Relaxed surfaces of YTiGe (P4/nmm)

Miller indices refer to the conventional cell with roughly a = 4.0 Å, c = 7.7 Å. A slab's termination, or an adsorbate's site, needn't be the most stable one. Unless it was free, the lattice is the bulk crystal's, which may come from another functional.

A (001) slab (2 Ge, 2 Ti and 2 Y atoms, net moment 0.8 μB), relaxed in RPBE:
6
Lattice="4.0944 0 0 0 4.0944 0 0 0 20.6389" pbc="T T F"
Y 1.024 1.024 7.72
Ge 3.071 3.071 8.411
Ti 3.071 1.024 10.319
Ti 1.024 3.071 10.319
Ge 1.024 1.024 12.228
Y 3.071 3.071 12.919

A (001) slab with C added as an adsorbate (1 C, 4 Ge, 4 Ti and 4 Y atoms, net moment 1.2 μB), relaxed in RPBE with the first 8 atoms held:
13
Lattice="4.0944 4.0944 0 -4.0944 4.0944 0 0 0 20.6389" pbc="T T F"
Y 1.024 1.024 6.47
Y 1.024 5.118 6.47
Ge -1.024 3.071 7.161
Ge 3.071 3.071 7.161
Ti -1.024 1.024 9.069
Ti -3.071 3.071 9.069
Ti 1.024 3.071 9.069
Ti -1.024 5.118 9.069
Ge -3.003 5.118 10.972
Ge 0.956 5.118 10.972
C -1.024 1.024 11.115
Y -1.024 3.145 11.813
Y -1.024 7.091 11.813

A (001) slab with C added as an adsorbate (1 C, 4 Ge, 4 Ti and 4 Y atoms, net moment 2 μB), relaxed in RPBE with the first 8 atoms held:
13
Lattice="4.0944 4.0944 0 -4.0944 4.0944 0 0 0 20.6389" pbc="T T F"
Y 1.024 1.024 6.47
Y 1.024 5.118 6.47
Ge -1.024 3.071 7.161
Ge 3.071 3.071 7.161
Ti -1.024 1.024 9.069
Ti -3.071 3.071 9.069
Ti 1.024 3.071 9.069
Ti -1.024 5.118 9.069
Ge -3 5.118 10.812
Ge 0.974 5.118 10.955
Y -0.955 2.907 11.893
Y 3.14 3.235 11.893
C 0.224 1.024 12.572
